Relaxed structures: Pm-3m Ba3SnO(100) on P6/mmm ThIr5(10-10)

4 cells of Ba3SnO(100) on 5 of ThIr5(10-10), with [010] along [1-210]; the film is strained by −0.4% and −2.9% in the plane and +1.4% along its normal. The learned potential PET-MAD placed the film on the substrate, for up to three pairs of terminations. DFT then relaxed up to 6 Å on each side of the interface, with the rest of the substrate held and the rest of the film rigid, and the same atoms of each slab alone.

The strained slab of Pm-3m Ba3SnO(100) alone (36 Ba, 12 O and 12 Sn atoms), relaxed in r2SCAN+rVV10:
60
Lattice="0 5.281 0 -21.6638 0 0 0 0 28" pbc="T T F"
Ba -16.755 5.182 7.018
Ba -11.337 5.182 7.022
Ba -5.919 5.183 7.02
Ba -0.505 5.183 7.016
Sn -19.462 2.542 7.535
Sn -14.047 2.542 7.536
Sn -8.628 2.542 7.536
Sn -3.212 2.542 7.536
Ba -16.754 2.541 9.911
Ba -11.337 2.541 9.912
Ba -5.92 2.541 9.912
Ba -0.504 2.541 9.911
Ba -19.461 5.182 9.921
O -16.753 5.182 9.868
Ba -14.046 5.182 9.92
O -11.336 5.182 9.862
Ba -8.627 5.182 9.919
O -5.92 5.182 9.866
Ba -3.211 5.182 9.921
O -0.504 5.182 9.871
Sn -19.458 2.54 12.69
Sn -14.042 2.54 12.69
Sn -8.626 2.54 12.69
Sn -3.21 2.54 12.69
Ba -16.75 5.181 12.69
Ba -11.334 5.181 12.69
Ba -5.918 5.181 12.69
Ba -0.502 5.181 12.69
Ba -16.75 2.54 15.447
Ba -11.334 2.54 15.447
Ba -5.918 2.54 15.447
Ba -0.502 2.54 15.447
Ba -19.458 5.181 15.447
O -16.75 5.181 15.447
Ba -14.042 5.181 15.447
O -11.334 5.181 15.447
Ba -8.626 5.181 15.447
O -5.918 5.181 15.447
Ba -3.21 5.181 15.447
O -0.502 5.181 15.447
Ba -16.75 5.175 18.208
Ba -11.334 5.175 18.208
Ba -5.918 5.175 18.208
Ba -0.502 5.175 18.208
Sn -19.462 2.537 18.374
Sn -14.046 2.537 18.374
Sn -8.63 2.537 18.374
Sn -3.214 2.537 18.374
O -16.754 5.171 20.774
O -11.338 5.171 20.774
O -5.923 5.171 20.774
O -0.507 5.171 20.774
Ba -19.462 5.178 20.906
Ba -14.046 5.178 20.906
Ba -8.63 5.178 20.906
Ba -3.214 5.178 20.906
Ba -16.754 2.537 21.053
Ba -11.338 2.537 21.053
Ba -5.922 2.537 21.053
Ba -0.506 2.537 21.053

The interface (36 Ba, 75 Ir, 12 O, 12 Sn and 15 Th atoms), relaxed in r2SCAN+rVV10:
150
Lattice="0 5.281 0 -21.6638 0 0 0 0 43.2" pbc="T T F"
Ir -19.5 0.151 7.264
Ir -15.168 0.151 7.264
Ir -10.835 0.151 7.264
Ir -6.502 0.151 7.264
Ir -2.169 0.151 7.264
Th -17.369 2.402 7.514
Th -13.036 2.402 7.514
Th -8.704 2.402 7.514
Th -4.371 2.402 7.514
Th -0.038 2.402 7.514
Ir -17.334 5.081 8.683
Ir -13.001 5.081 8.683
Ir -8.669 5.081 8.683
Ir -4.336 5.081 8.683
Ir -0.003 5.081 8.683
Ir -19.506 3.677 9.289
Ir -15.173 3.677 9.289
Ir -10.84 3.677 9.289
Ir -6.507 3.677 9.289
Ir -2.175 3.677 9.289
Ir -19.507 1.017 9.724
Ir -15.174 1.017 9.724
Ir -10.841 1.017 9.724
Ir -6.508 1.017 9.724
Ir -2.176 1.017 9.724
Ir -17.334 2.53 10.35
Ir -13.001 2.53 10.35
Ir -8.669 2.53 10.35
Ir -4.336 2.53 10.35
Ir -0.003 2.53 10.35
Ir -19.505 2.683 11.775
Ir -15.172 2.683 11.775
Ir -10.839 2.683 11.775
Ir -6.507 2.683 11.775
Ir -2.174 2.683 11.775
Th -17.388 5.22 11.863
Th -13.055 5.22 11.863
Th -8.723 5.22 11.863
Th -4.39 5.22 11.863
Th -0.057 5.22 11.863
Ir -17.331 2.641 13.314
Ir -12.998 2.641 13.314
Ir -8.665 2.641 13.314
Ir -4.333 2.641 13.314
Ir 0 2.641 13.314
Ir -19.497 1.32 14.076
Ir -15.165 1.32 14.076
Ir -10.832 1.32 14.076
Ir -6.499 1.32 14.076
Ir -2.166 1.32 14.076
Ir -19.497 3.961 14.076
Ir -15.165 3.961 14.076
Ir -10.832 3.961 14.076
Ir -6.499 3.961 14.076
Ir -2.166 3.961 14.076
Ir -17.304 5.278 14.938
Ir -12.968 5.277 14.933
Ir -8.642 5.277 14.946
Ir -4.309 5.277 14.948
Ir -21.637 5.278 14.951
Th -17.508 2.643 16.236
Th -13.137 2.641 16.25
Th -8.818 2.641 16.252
Th -4.494 2.642 16.265
Th -0.157 2.642 16.253
Ir -19.436 0.006 16.393
Ir -15.09 0.004 16.377
Ir -10.782 0.004 16.398
Ir -6.451 0.004 16.386
Ir -2.118 0.004 16.385
Ir -15.873 1.346 18.436
Ir -15.872 3.939 18.44
Ir -20.176 1.353 18.479
Ir -11.527 1.358 18.496
Ir -7.172 1.365 18.47
Ir -2.856 1.361 18.472
Ir -20.177 3.93 18.483
Ir -11.526 3.927 18.5
Ir -7.172 3.919 18.476
Ir -2.857 3.923 18.477
Ir -13.681 0 18.706
Ir -9.316 0.001 18.666
Ir -5.003 0 18.711
Ir -0.692 0 18.697
Ir -18.025 0 18.775
Ir -18.017 2.64 19.084
Ir -13.744 2.641 19.087
Ir -0.666 2.64 19.147
Ir -9.383 2.64 19.171
Ir -5.02 2.64 19.226
Ba -15.634 0.001 21.506
Ba -21.196 0.001 21.649
Ba -10.284 0 21.6
Ba -7.546 2.64 21.748
Ba -2.334 2.64 21.75
Ba -4.936 5.28 21.764
Ba -12.848 2.642 21.929
Ba -18.525 2.641 21.992
O -18.605 0.001 22.313
O -13.062 0.001 22.279
O -7.653 0 22.276
O -2.282 0 22.289
Ba -18.433 0 24.706
Ba -13.084 0.001 24.699
Ba -7.688 0 24.692
Ba -2.196 0 24.693
Sn -21.185 2.64 24.827
Sn -15.749 2.641 24.775
Sn -10.345 2.641 24.817
Sn -4.946 2.64 24.815
Ba -21.185 0 27.534
O -18.477 0 27.534
Ba -15.769 0 27.534
O -13.061 0 27.534
Ba -10.353 0 27.534
O -7.645 0 27.534
Ba -4.937 0 27.534
O -2.229 0 27.534
Ba -18.477 2.64 27.534
Ba -13.061 2.64 27.534
Ba -7.645 2.64 27.534
Ba -2.229 2.64 27.534
Ba -18.477 0 30.291
Ba -13.061 0 30.291
Ba -7.645 0 30.291
Ba -2.229 0 30.291
Sn -21.185 2.64 30.291
Sn -15.769 2.64 30.291
Sn -10.353 2.64 30.291
Sn -4.937 2.64 30.291
Ba -21.184 0.005 33.027
Ba -15.768 0.005 33.027
Ba -10.352 0.005 33.027
Ba -4.936 0.005 33.027
Ba -18.472 2.646 33.04
Ba -13.056 2.646 33.04
Ba -7.64 2.646 33.04
Ba -2.224 2.646 33.04
O -18.482 0.003 33.186
O -13.066 0.003 33.186
O -7.65 0.003 33.186
O -2.234 0.003 33.186
Sn -21.186 2.645 35.518
Sn -15.77 2.645 35.518
Sn -10.354 2.645 35.518
Sn -4.938 2.645 35.518
Ba -18.481 0.002 35.992
Ba -13.065 0.002 35.992
Ba -7.649 0.002 35.992
Ba -2.233 0.002 35.992

The strained slab of Pm-3m Ba3SnO(100) alone (36 Ba, 12 O and 12 Sn atoms), relaxed in r2SCAN+rVV10:
60
Lattice="0 5.281 0 -21.6638 0 0 0 0 28" pbc="T T F"
Ba -18.472 2.641 6.816
Ba -13.056 2.641 6.816
Ba -7.64 2.641 6.816
Ba -2.224 2.641 6.816
Ba -21.18 0 7.186
O -18.472 0 7.228
Ba -15.764 0 7.186
O -13.056 0 7.228
Ba -10.348 0 7.186
O -7.64 0 7.228
Ba -4.932 0 7.186
O -2.224 0 7.228
Sn -21.18 2.641 9.729
Sn -15.764 2.641 9.729
Sn -10.348 2.641 9.729
Sn -4.932 2.641 9.729
Ba -18.472 0 9.813
Ba -13.056 0 9.813
Ba -7.64 0 9.813
Ba -2.224 0 9.813
Ba -21.179 0.001 12.574
O -18.471 0.001 12.574
Ba -15.763 0.001 12.574
O -13.055 0.001 12.574
Ba -10.347 0.001 12.574
O -7.639 0.001 12.574
Ba -4.931 0.001 12.574
O -2.223 0.001 12.574
Ba -18.471 2.641 12.574
Ba -13.055 2.641 12.574
Ba -7.639 2.641 12.574
Ba -2.223 2.641 12.574
Ba -18.471 0.001 15.331
Ba -13.055 0.001 15.331
Ba -7.639 0.001 15.331
Ba -2.223 0.001 15.331
Sn -21.179 2.641 15.331
Sn -15.763 2.641 15.331
Sn -10.347 2.641 15.331
Sn -4.931 2.641 15.331
Ba -21.179 0.005 18.067
Ba -15.763 0.005 18.067
Ba -10.347 0.005 18.067
Ba -4.931 0.005 18.067
Ba -18.467 2.647 18.08
Ba -13.051 2.647 18.08
Ba -7.635 2.647 18.08
Ba -2.219 2.647 18.08
O -18.476 0.004 18.226
O -13.06 0.004 18.226
O -7.645 0.004 18.226
O -2.229 0.004 18.226
Sn -21.18 2.646 20.559
Sn -15.764 2.646 20.559
Sn -10.348 2.646 20.559
Sn -4.932 2.646 20.559
Ba -18.475 0.003 21.032
Ba -13.059 0.003 21.032
Ba -7.644 0.003 21.032
Ba -2.228 0.003 21.032

The interface (36 Ba, 75 Ir, 12 O, 12 Sn and 15 Th atoms), relaxed in r2SCAN+rVV10:
150
Lattice="0 5.281 0 -21.6638 0 0 0 0 43.2" pbc="T T F"
Ir -17.331 5.269 7.618
Ir -12.998 5.269 7.618
Ir -8.665 5.269 7.618
Ir -4.333 5.269 7.618
Ir 0 5.269 7.618
Ir -19.496 1.244 8.101
Ir -15.164 1.244 8.101
Ir -10.831 1.244 8.101
Ir -6.498 1.244 8.101
Ir -2.165 1.244 8.101
Ir -19.496 4.019 8.098
Ir -15.164 4.019 8.098
Ir -10.831 4.019 8.098
Ir -6.498 4.019 8.098
Ir -2.165 4.019 8.098
Ir -17.331 2.629 8.266
Ir -12.998 2.629 8.266
Ir -8.666 2.629 8.266
Ir -4.333 2.629 8.266
Ir 0 2.629 8.266
Ir -19.497 2.639 10.251
Ir -15.164 2.639 10.251
Ir -10.832 2.639 10.251
Ir -6.499 2.639 10.251
Ir -2.166 2.639 10.251
Th -17.35 5.274 10.418
Th -13.018 5.274 10.418
Th -8.685 5.274 10.418
Th -4.352 5.274 10.418
Th -0.019 5.274 10.418
Ir -21.661 2.637 11.766
Ir -17.329 2.637 11.766
Ir -12.996 2.637 11.766
Ir -8.663 2.637 11.766
Ir -4.33 2.637 11.766
Ir -19.497 1.32 12.562
Ir -15.165 1.32 12.562
Ir -10.832 1.32 12.562
Ir -6.499 1.32 12.562
Ir -2.166 1.32 12.562
Ir -19.497 3.961 12.562
Ir -15.165 3.961 12.562
Ir -10.832 3.961 12.562
Ir -6.499 3.961 12.562
Ir -2.166 3.961 12.562
Ir -17.331 0 13.324
Ir -12.998 0 13.324
Ir -8.665 0 13.324
Ir -4.333 0 13.324
Ir 0 0 13.324
Th -0.005 2.595 14.74
Th -17.292 2.638 14.802
Th -12.979 2.574 14.848
Th -4.379 2.64 14.801
Ir -19.516 0.053 14.863
Ir -2.148 0.052 14.862
Th -8.697 2.571 14.851
Ir -15.129 5.231 14.888
Ir -10.832 5.217 14.901
Ir -6.537 5.231 14.888
Ir -17.305 0.01 16.254
Ir -4.359 0.013 16.251
Ir 0 5.114 16.362
Ir -12.988 5.203 16.358
Ir -8.676 5.199 16.361
Ir -19.394 3.867 17.035
Ir -2.271 3.867 17.034
Ir -15.173 3.836 17.131
Ir -6.489 3.834 17.129
Ir -19.538 1.254 17.208
Ir -2.126 1.254 17.209
Ir -10.834 3.823 17.168
Ir -15.162 1.224 17.333
Ir -6.505 1.222 17.333
Ir -10.832 1.212 17.351
Ir 0 2.723 17.73
Ir -17.383 2.443 18.046
Ir -4.282 2.44 18.046
Ir -13.019 2.445 18.123
Ir -8.645 2.45 18.121
Th -17.335 5.025 19.077
Th -4.334 5.021 19.075
Th -0.001 0.134 19.193
Th -13.021 4.997 19.192
Th -8.645 5.001 19.194
Ir -19.717 2.774 19.449
Ir -1.948 2.776 19.448
Ir -15.274 2.775 19.582
Ir -10.831 2.754 19.606
Ir -6.391 2.776 19.582
Sn -0.001 2.931 21.403
Ba -18.261 1.88 21.696
Ba -3.408 1.877 21.691
Ba -13.317 1.915 21.819
Ba -8.344 1.915 21.822
Sn -15.764 4.329 21.898
Sn -5.899 4.329 21.898
Sn -10.831 4.378 21.864
Ba -18.968 4.314 24.367
Ba -2.678 4.313 24.352
Ba -21.659 1.63 24.64
Ba -16.163 1.605 24.629
Ba -10.828 1.607 24.604
Ba -5.49 1.606 24.634
O -18.904 1.675 24.603
O -2.757 1.675 24.602
Ba -13.463 4.34 24.623
Ba -8.188 4.34 24.628
O -13.49 1.71 24.682
O -8.17 1.71 24.682
Ba -18.953 1.673 27.311
Ba -13.537 1.673 27.311
Ba -8.121 1.673 27.311
Ba -2.705 1.673 27.311
Sn -21.661 4.313 27.311
Sn -16.245 4.313 27.311
Sn -10.829 4.313 27.311
Sn -5.413 4.313 27.311
Ba -21.661 1.673 30.068
O -18.953 1.673 30.068
Ba -16.245 1.673 30.068
O -13.537 1.673 30.068
Ba -10.829 1.673 30.068
O -8.121 1.673 30.068
Ba -5.413 1.673 30.068
O -2.705 1.673 30.068
Ba -18.953 4.313 30.068
Ba -13.537 4.313 30.068
Ba -8.121 4.313 30.068
Ba -2.705 4.313 30.068
Ba -18.953 1.667 32.83
Ba -13.537 1.667 32.83
Ba -8.121 1.667 32.83
Ba -2.705 1.667 32.83
Sn -16.249 4.31 32.995
Sn -10.833 4.31 32.995
Sn -5.417 4.31 32.995
Sn -0.001 4.31 32.995
O -18.957 1.663 35.395
O -13.541 1.663 35.395
O -8.125 1.663 35.395
O -2.709 1.663 35.395
Ba -16.249 1.67 35.527
Ba -10.833 1.67 35.527
Ba -5.417 1.67 35.527
Ba -0.001 1.67 35.527
Ba -18.956 4.31 35.675
Ba -13.541 4.31 35.675
Ba -8.125 4.31 35.675
Ba -2.709 4.31 35.675
